Relaxed structures from a DFT study of interstitial Zr in Zr2Si (I4/mcm)

They can include metastable forms and reference structures, such as a clean host or a free molecule. Learned potentials proposed many of the starting structures, and made any amorphous part.

A periodic cell (Si32Zr65), relaxed in r2SCAN:
97
Lattice="0 13.2574 0 -13.2574 0 0 -6.6287 6.6287 10.5964" pbc="T T T"
Zr -5.612 4.331 0.024
Si -3.235 3.35 1.226
Si -6.593 6.708 1.227
Si -9.942 3.241 1.334
Si -13.264 6.608 1.308
Si -9.968 9.899 1.282
Si -3.335 9.937 1.308
Si -13.302 13.232 1.282
Si -6.702 13.258 1.334
Zr -12.249 2.228 2.635
Zr -5.133 2.182 2.635
Zr -7.607 2.334 2.635
Zr -14.287 4.354 2.635
Zr -7.761 4.809 2.635
Zr -11.012 5.553 2.634
Zr -4.362 5.581 2.635
Zr -8.883 7.685 2.635
Zr -2.274 7.669 2.635
Zr -12.232 8.865 2.635
Zr -5.589 8.913 2.635
Zr -14.335 10.969 2.635
Zr -7.715 10.951 2.635
Zr -11.164 12.036 2.635
Zr -4.39 12.188 2.634
Zr -9.36 13.841 2.635
Zr -2.258 14.317 2.635
Si -9.942 3.241 3.935
Si -6.701 13.258 3.936
Si -3.235 3.35 4.043
Si -13.264 6.608 3.961
Si -6.593 6.708 4.043
Si -9.968 9.899 3.988
Si -3.335 9.937 3.961
Si -13.302 13.232 3.988
Zr -5.612 4.332 5.245
Zr -12.214 4.337 5.281
Zr -15.523 5.588 5.293
Zr -8.908 5.567 5.323
Zr -11.005 7.642 5.286
Zr -4.355 7.677 5.293
Zr -14.327 8.874 5.277
Zr -7.693 8.907 5.306
Zr -12.254 10.946 5.314
Zr -5.606 10.986 5.281
Zr -15.558 12.196 5.286
Zr -8.938 12.155 5.332
Zr -11.045 14.263 5.332
Zr -4.376 14.293 5.323
Zr -14.293 15.507 5.306
Zr -7.721 15.479 5.476
Si -13.267 6.603 6.605
Si -6.633 6.619 6.606
Si -16.598 9.934 6.605
Si -9.975 9.913 6.618
Si -13.288 13.226 6.618
Si -6.648 13.217 6.637
Si -16.582 16.568 6.606
Si -9.984 16.552 6.637
Zr -17.641 5.56 7.932
Zr -11.006 5.566 7.933
Zr -15.551 7.65 7.915
Zr -8.914 7.657 7.933
Zr -12.229 8.875 7.931
Zr -5.606 8.879 7.93
Zr -14.325 10.972 7.931
Zr -7.693 10.966 7.936
Zr -17.635 12.194 7.933
Zr -11.012 12.188 7.933
Zr -15.543 14.286 7.933
Zr -12.235 15.508 7.936
Zr -5.6 15.504 7.934
Zr -14.321 17.595 7.93
Zr -7.696 17.6 7.934
Zr -8.922 14.278 7.95
Si -13.277 6.588 9.229
Si -6.659 6.597 9.248
Si -16.613 9.924 9.228
Si -16.603 16.541 9.248
Si -9.953 9.939 9.26
Si -13.262 13.247 9.26
Si -6.638 13.232 9.261
Si -9.969 16.562 9.261
Zr -14.35 8.851 10.39
Zr -17.674 7.634 10.534
Zr -11.005 7.664 10.543
Zr -15.537 12.196 10.543
Zr -15.566 18.784 10.534
Zr -7.665 8.878 10.56
Zr -18.843 10.966 10.585
Zr -8.895 12.217 10.572
Zr -17.633 14.271 10.58
Zr -10.984 14.306 10.572
Zr -14.322 15.536 10.56
Zr -7.698 15.502 10.589
Zr -18.883 17.575 10.552
Zr -12.235 17.615 10.585
Zr -8.93 18.825 10.58

A periodic cell (Si32Zr65), relaxed in r2SCAN:
97
Lattice="0 13.2574 0 -13.2574 0 0 -6.6287 6.6287 10.5964" pbc="T T T"
Si -10.037 3.264 1.194
Si -13.228 6.638 1.25
Si -3.304 9.972 1.25
Si -6.679 13.163 1.194
Si -3.33 3.372 1.302
Si -6.57 6.612 1.302
Si -9.937 9.934 1.277
Si -13.266 13.263 1.277
Zr -5.511 1.803 2.603
Zr -12.242 2.26 2.603
Zr -5.664 4.279 2.604
Zr -14.28 4.386 2.603
Zr -8.139 4.431 2.603
Zr -11.015 5.554 2.603
Zr -3.912 6.03 2.603
Zr -8.882 7.683 2.603
Zr -2.108 7.835 2.603
Zr -12.194 8.902 2.603
Zr -5.557 8.92 2.603
Zr -14.297 11.006 2.603
Zr -7.683 10.958 2.603
Zr -10.998 12.202 2.603
Zr -4.389 12.185 2.603
Zr -8.91 14.29 2.603
Zr -2.26 14.319 2.603
Si -3.33 3.372 3.904
Si -6.571 6.613 3.904
Si -9.937 9.934 3.929
Si -13.266 13.263 3.929
Si -10.037 3.264 4.011
Si -13.228 6.638 3.956
Si -3.304 9.972 3.956
Si -6.679 13.163 4.011
Zr -7.666 8.885 5.249
Zr -12.203 10.997 5.245
Zr -14.315 15.534 5.249
Zr -7.66 15.54 5.213
Zr -12.236 4.364 5.274
Zr -15.484 5.608 5.3
Zr -8.896 5.578 5.291
Zr -10.971 7.675 5.254
Zr -4.335 7.715 5.3
Zr -14.275 8.925 5.282
Zr -5.578 10.964 5.274
Zr -15.525 12.229 5.254
Zr -8.917 12.194 5.261
Zr -11.006 14.283 5.262
Zr -4.364 14.304 5.291
Zr -5.551 4.392 5.444
Si -13.242 6.645 6.586
Si -6.624 6.654 6.606
Si -9.932 9.937 6.573
Si -16.555 9.958 6.586
Si -13.262 13.268 6.573
Si -6.639 13.252 6.574
Si -16.545 16.576 6.606
Si -9.948 16.561 6.574
Zr -17.607 5.593 7.918
Zr -10.986 5.585 7.901
Zr -15.517 7.683 7.901
Zr -8.895 7.677 7.901
Zr -12.204 8.9 7.9
Zr -5.579 8.905 7.904
Zr -14.3 10.996 7.9
Zr -7.666 10.992 7.898
Zr -17.615 12.213 7.901
Zr -10.979 12.221 7.884
Zr -15.523 14.305 7.901
Zr -8.889 14.311 7.901
Zr -12.208 15.534 7.898
Zr -5.575 15.528 7.902
Zr -14.295 17.621 7.904
Zr -7.672 17.624 7.902
Si -13.268 6.623 9.228
Si -6.634 6.639 9.229
Si -16.576 9.932 9.228
Si -9.917 9.947 9.197
Si -13.253 13.283 9.197
Si -6.613 13.274 9.216
Si -16.561 16.566 9.229
Si -9.926 16.587 9.216
Zr -12.18 11.02 10.358
Zr -17.635 7.654 10.54
Zr -10.993 7.675 10.511
Zr -18.865 10.993 10.528
Zr -15.525 12.207 10.511
Zr -8.856 12.237 10.502
Zr -17.6 14.304 10.548
Zr -10.963 14.344 10.502
Zr -7.647 15.553 10.52
Zr -12.207 17.593 10.528
Zr -15.546 18.822 10.54
Zr -8.896 18.857 10.548
Zr -14.289 8.911 10.589
Zr -7.686 8.905 10.553
Zr -14.295 15.513 10.553
Zr -18.831 17.626 10.557

A periodic cell (Si32Zr65), relaxed in r2SCAN:
97
Lattice="0 13.2574 0 -13.2574 0 0 -6.6287 6.6287 10.5964" pbc="T T T"
Zr -1.994 5.278 0.043
Zr -5.146 8.429 0.394
Si -3.329 3.247 1.344
Si -9.948 3.288 1.315
Si -13.22 6.613 1.344
Si -9.991 9.935 1.345
Si -13.262 13.232 1.315
Si -6.652 13.275 1.345
Si -6.747 6.558 1.413
Si -3.274 10.03 1.413
Zr -12.206 2.232 2.64
Zr -5.586 2.253 2.642
Zr -10.995 5.548 2.649
Zr -4.377 5.576 2.589
Zr -2.292 7.661 2.589
Zr -12.227 8.869 2.642
Zr -7.708 10.992 2.629
Zr -11.002 12.193 2.642
Zr -8.91 14.285 2.642
Zr -2.265 14.278 2.649
Zr -14.28 4.306 2.661
Zr -7.686 4.325 2.651
Zr -8.953 7.651 2.677
Zr -14.299 10.97 2.651
Zr -4.368 12.237 2.676
Zr -5.654 8.938 2.924
Si -9.95 3.289 3.965
Si -3.323 3.305 3.952
Si -13.279 6.607 3.952
Si -6.667 6.573 3.994
Si -9.963 9.914 3.966
Si -3.289 9.95 3.994
Si -13.263 13.233 3.965
Si -6.63 13.246 3.966
Zr -12.22 4.334 5.286
Zr -5.583 4.337 5.28
Zr -8.917 5.545 5.303
Zr -15.543 5.569 5.272
Zr -11.009 7.631 5.282
Zr -4.36 7.643 5.294
Zr -14.31 8.866 5.28
Zr -7.691 8.854 5.306
Zr -12.228 10.946 5.267
Zr -5.571 10.975 5.306
Zr -15.518 12.2 5.303
Zr -8.889 12.172 5.274
Zr -10.988 14.271 5.264
Zr -4.348 14.292 5.283
Zr -14.308 15.504 5.285
Zr -7.662 15.512 5.267
Si -13.277 6.603 6.609
Si -6.637 6.585 6.619
Si -16.558 9.921 6.619
Si -9.933 9.859 6.577
Si -13.259 13.235 6.6
Si -6.575 13.216 6.577
Si -9.952 16.542 6.6
Si -16.577 16.561 6.609
Zr -11.004 12.054 7.765
Zr -8.771 14.287 7.765
Zr -11.006 5.546 7.926
Zr -17.628 5.565 7.93
Zr -8.903 7.611 7.934
Zr -15.539 7.654 7.93
Zr -12.218 8.869 7.933
Zr -5.577 8.861 7.947
Zr -7.666 10.949 7.882
Zr -14.302 10.973 7.946
Zr -17.585 12.187 7.934
Zr -15.52 14.29 7.926
Zr -12.192 15.476 7.919
Zr -5.585 15.502 7.933
Zr -14.317 17.601 7.944
Zr -7.689 17.585 7.946
Si -13.286 6.637 9.231
Si -9.951 9.87 9.226
Si -6.587 13.235 9.226
Si -16.611 16.57 9.231
Si -6.633 6.593 9.258
Si -16.566 9.916 9.258
Si -13.216 13.242 9.277
Si -9.959 16.499 9.277
Zr -10.315 13.599 9.978
Zr -11.008 7.645 10.583
Zr -17.625 7.651 10.581
Zr -7.68 8.846 10.58
Zr -14.312 8.883 10.584
Zr -18.82 10.963 10.58
Zr -12.207 10.955 10.576
Zr -15.535 12.181 10.583
Zr -17.619 14.291 10.583
Zr -14.503 15.502 10.586
Zr -7.671 15.491 10.576
Zr -18.857 17.596 10.584
Zr -12.218 17.786 10.586
Zr -15.542 18.825 10.589
Zr -8.897 18.819 10.583

A periodic cell (Si32Zr65), relaxed in r2SCAN:
97
Lattice="0 13.2574 0 -13.2574 0 0 -6.6287 6.6287 10.5964" pbc="T T T"
Zr -10.986 1.014 0.008
Zr -1.046 2.223 0.026
Zr -12.195 4.331 0.026
Zr -5.607 4.361 0.018
Zr -8.947 5.575 0
Zr -1.075 8.893 0.017
Zr -2.289 12.232 0
Zr -2.262 5.547 0.17
Si -9.953 3.294 1.312
Si -3.335 3.285 1.332
Si -13.257 6.62 1.331
Si -6.659 6.636 1.3
Si -9.973 9.928 1.299
Si -3.35 9.944 1.3
Si -13.266 13.238 1.312
Si -6.643 13.259 1.299
Zr -12.228 2.256 2.627
Zr -5.606 2.262 2.627
Zr -14.318 4.346 2.644
Zr -7.697 4.354 2.627
Zr -11.006 5.576 2.63
Zr -4.383 5.572 2.628
Zr -8.919 7.663 2.624
Zr -2.286 7.668 2.628
Zr -12.234 8.891 2.627
Zr -5.599 8.885 2.627
Zr -14.326 10.983 2.627
Zr -7.69 10.975 2.61
Zr -11.011 12.201 2.626
Zr -4.377 12.205 2.625
Zr -8.915 14.297 2.626
Zr -2.29 14.291 2.63
Si -6.637 6.609 3.942
Si -9.964 9.913 3.923
Si -3.324 9.923 3.942
Si -6.628 13.249 3.923
Si -9.979 3.316 3.955
Si -3.345 3.3 3.955
Si -13.272 6.63 3.955
Si -13.287 13.264 3.954
Zr -8.891 12.176 5.084
Zr -4.357 7.643 5.246
Zr -7.674 8.852 5.228
Zr -12.236 10.989 5.237
Zr -5.567 10.96 5.228
Zr -7.704 15.522 5.237
Zr -5.607 4.339 5.274
Zr -12.257 4.374 5.266
Zr -15.542 5.57 5.283
Zr -8.918 5.604 5.254
Zr -11.006 7.683 5.279
Zr -14.311 8.893 5.274
Zr -15.576 12.204 5.254
Zr -11 14.286 5.315
Zr -4.397 14.291 5.279
Zr -14.346 15.542 5.266
Si -13.376 13.304 6.517
Si -10.018 16.662 6.517
Si -13.277 6.634 6.599
Si -6.644 6.596 6.572
Si -16.568 9.929 6.572
Si -9.91 9.954 6.625
Si -6.67 13.196 6.625
Si -16.605 16.562 6.599
Zr -17.637 5.562 7.925
Zr -11.023 5.61 7.925
Zr -8.896 7.647 7.925
Zr -15.534 7.665 7.925
Zr -5.447 8.732 7.925
Zr -12.221 8.885 7.925
Zr -7.252 10.536 7.926
Zr -14.354 11.014 7.925
Zr -11.478 12.137 7.926
Zr -17.619 12.182 7.925
Zr -9.003 12.288 7.924
Zr -15.582 14.308 7.925
Zr -8.851 14.763 7.926
Zr -12.25 15.535 7.926
Zr -5.6 15.507 7.925
Zr -14.337 17.623 7.925
Zr -7.728 17.64 7.925
Si -9.91 9.955 9.226
Si -6.67 13.196 9.226
Si -13.277 6.634 9.252
Si -6.644 6.596 9.279
Si -16.567 9.929 9.278
Si -13.377 13.304 9.334
Si -16.605 16.562 9.251
Si -10.018 16.662 9.334
Zr -11 14.286 10.536
Zr -11.006 7.683 10.572
Zr -14.311 8.893 10.577
Zr -17.655 14.292 10.572
Zr -14.346 15.542 10.584
Zr -18.864 17.596 10.577
Zr -12.257 17.631 10.584
Zr -15.542 18.828 10.568

A periodic cell (Si32Zr65), relaxed in r2SCAN:
97
Lattice="0 13.2574 0 -13.2574 0 0 -6.6287 6.6287 10.5964" pbc="T T T"
Zr -0.995 2.27 0.01
Zr -12.188 4.373 0.018
Zr -8.86 5.558 0.024
Zr -2.253 5.585 0.011
Zr -10.985 7.684 0
Zr -7.674 8.887 0.018
Zr -1.038 8.906 0.014
Zr -12.207 10.994 0.014
Zr -5.571 10.951 0.01
Zr -8.886 12.209 0.011
Zr -4.333 1.032 0.061
Zr -7.672 2.137 0.179
Zr -5.438 4.371 0.18
Si -9.926 3.318 1.344
Si -13.244 6.644 1.335
Si -6.62 6.625 1.344
Si -9.945 9.943 1.335
Si -3.305 9.925 1.325
Si -13.226 13.261 1.325
Si -3.243 3.299 1.367
Si -6.6 13.199 1.367
Zr -12.186 2.283 2.641
Zr -5.585 8.885 2.641
Zr -4.359 12.195 2.638
Zr -2.238 14.315 2.638
Zr -5.556 2.255 2.67
Zr -14.273 4.375 2.661
Zr -7.656 4.354 2.68
Zr -10.975 5.587 2.658
Zr -4.33 5.595 2.677
Zr -8.888 7.674 2.658
Zr -2.25 7.677 2.664
Zr -12.21 8.909 2.672
Zr -14.285 10.984 2.65
Zr -7.676 10.972 2.661
Zr -10.978 12.206 2.664
Zr -8.896 14.286 2.676
Si -3.334 9.913 3.949
Si -13.214 13.29 3.949
Si -9.931 3.316 3.979
Si -3.298 3.329 3.978
Si -13.248 6.645 3.991
Si -6.617 6.629 3.979
Si -9.946 9.947 3.991
Si -6.63 13.254 3.978
Zr -15.58 12.278 5.022
Zr -12.19 4.361 5.295
Zr -5.577 4.368 5.302
Zr -15.511 5.594 5.302
Zr -8.874 5.572 5.304
Zr -10.948 7.646 5.283
Zr -4.354 7.665 5.293
Zr -7.662 8.889 5.295
Zr -5.62 10.992 5.267
Zr -8.895 12.21 5.302
Zr -10.966 14.31 5.293
Zr -4.376 14.332 5.314
Zr -7.669 15.534 5.302
Zr -14.293 15.576 5.268
Zr -14.302 8.916 5.355
Zr -12.217 11.001 5.355
Si -16.672 9.898 6.532
Si -13.199 13.37 6.532
Si -13.254 6.587 6.6
Si -6.615 6.629 6.629
Si -9.888 9.953 6.6
Si -6.659 13.276 6.599
Si -16.577 16.615 6.599
Si -9.93 16.572 6.629
Zr -15.069 11.767 7.549
Zr -11.919 8.617 7.9
Zr -17.608 5.594 7.957
Zr -10.976 5.557 7.961
Zr -15.503 7.667 7.964
Zr -8.858 7.675 7.96
Zr -5.575 8.892 7.958
Zr -7.657 11.003 7.957
Zr -17.798 12.214 7.954
Zr -10.967 12.202 7.965
Zr -8.895 14.307 7.957
Zr -15.515 14.497 7.954
Zr -12.194 15.531 7.958
Zr -5.58 15.536 7.951
Zr -14.304 17.613 7.957
Zr -7.664 17.62 7.96
Zr -13.61 10.31 8.564
Si -13.248 6.582 9.314
Si -6.605 6.628 9.282
Si -9.883 9.947 9.314
Si -16.512 9.954 9.262
Si -13.255 13.211 9.263
Si -6.65 13.281 9.309
Si -16.583 16.606 9.309
Si -9.929 16.562 9.282
Zr -17.598 7.685 10.595
Zr -10.986 14.297 10.595
Zr -8.873 18.829 10.593

A periodic cell (Si32Zr65), relaxed in r2SCAN:
97
Lattice="0 13.2574 0 -13.2574 0 0 -6.6287 6.6287 10.5964" pbc="T T T"
Zr -0.996 2.287 0.025
Zr -8.926 5.632 0.009
Zr -2.263 5.613 -0.001
Zr -5.581 10.959 0.025
Zr -8.907 12.226 -0.001
Zr -4.295 1.001 0.276
Si -9.928 3.332 1.301
Si -3.282 3.366 1.343
Si -13.256 6.649 1.313
Si -6.626 6.633 1.301
Si -3.318 9.95 1.314
Si -9.943 9.963 1.313
Si -6.66 13.246 1.343
Si -13.244 13.281 1.314
Zr -12.198 2.307 2.631
Zr -5.589 2.295 2.643
Zr -7.664 4.37 2.62
Zr -10.986 5.604 2.634
Zr -4.366 5.602 2.628
Zr -8.898 7.692 2.634
Zr -2.286 7.684 2.616
Zr -12.218 8.924 2.613
Zr -5.601 8.904 2.631
Zr -14.317 11.023 2.624
Zr -10.978 12.25 2.616
Zr -8.896 14.329 2.628
Zr -14.289 4.394 2.651
Zr -7.688 10.995 2.651
Zr -4.378 12.22 2.654
Zr -2.257 14.341 2.654
Si -13.255 6.654 3.949
Si -9.948 9.961 3.949
Si -3.373 9.979 3.926
Si -13.273 13.336 3.926
Si -9.928 3.335 3.958
Si -3.311 3.354 3.967
Si -6.629 6.635 3.958
Si -6.648 13.275 3.967
Zr -14.433 8.91 5.117
Zr -12.204 11.139 5.117
Zr -15.542 12.248 5.231
Zr -12.2 4.392 5.274
Zr -5.578 4.372 5.278
Zr -15.517 5.611 5.294
Zr -8.889 5.595 5.293
Zr -11.015 7.721 5.266
Zr -4.363 7.694 5.281
Zr -7.686 8.906 5.274
Zr -5.621 11.009 5.283
Zr -8.905 12.223 5.294
Zr -10.988 14.326 5.281
Zr -4.372 14.335 5.296
Zr -7.667 15.541 5.278
Zr -14.303 15.585 5.283
Si -6.594 6.625 6.579
Si -13.248 6.696 6.626
Si -16.619 9.961 6.575
Si -9.99 9.954 6.626
Si -13.255 13.325 6.575
Si -6.64 13.279 6.607
Si -16.573 16.603 6.607
Si -9.919 16.558 6.579
Zr -12.884 9.59 7.337
Zr -10.988 5.404 7.934
Zr -17.607 5.6 7.932
Zr -15.536 7.705 7.924
Zr -8.698 7.694 7.934
Zr -5.587 8.904 7.932
Zr -7.67 11.015 7.931
Zr -17.644 12.233 7.928
Zr -10.999 12.242 7.924
Zr -15.527 14.35 7.928
Zr -8.894 14.313 7.932
Zr -5.581 15.545 7.929
Zr -12.198 15.551 7.932
Zr -14.309 17.634 7.931
Zr -7.664 17.628 7.938
Zr -14.579 11.285 7.986
Zr -11.421 8.127 8.339
Si -6.585 6.631 9.291
Si -16.614 9.954 9.288
Si -13.248 13.32 9.288
Si -6.629 13.278 9.26
Si -9.925 16.548 9.291
Si -16.573 16.593 9.26
Si -13.304 6.538 9.356
Si -9.832 10.01 9.356
Zr -14.285 8.906 10.535
Zr -12.2 10.991 10.535
Zr -17.607 7.698 10.587
Zr -18.84 11.018 10.594
Zr -17.629 14.335 10.586
Zr -10.992 14.313 10.587
Zr -14.312 15.546 10.594
Zr -7.667 15.539 10.588
Zr -18.833 17.631 10.588
Zr -8.87 18.833 10.573
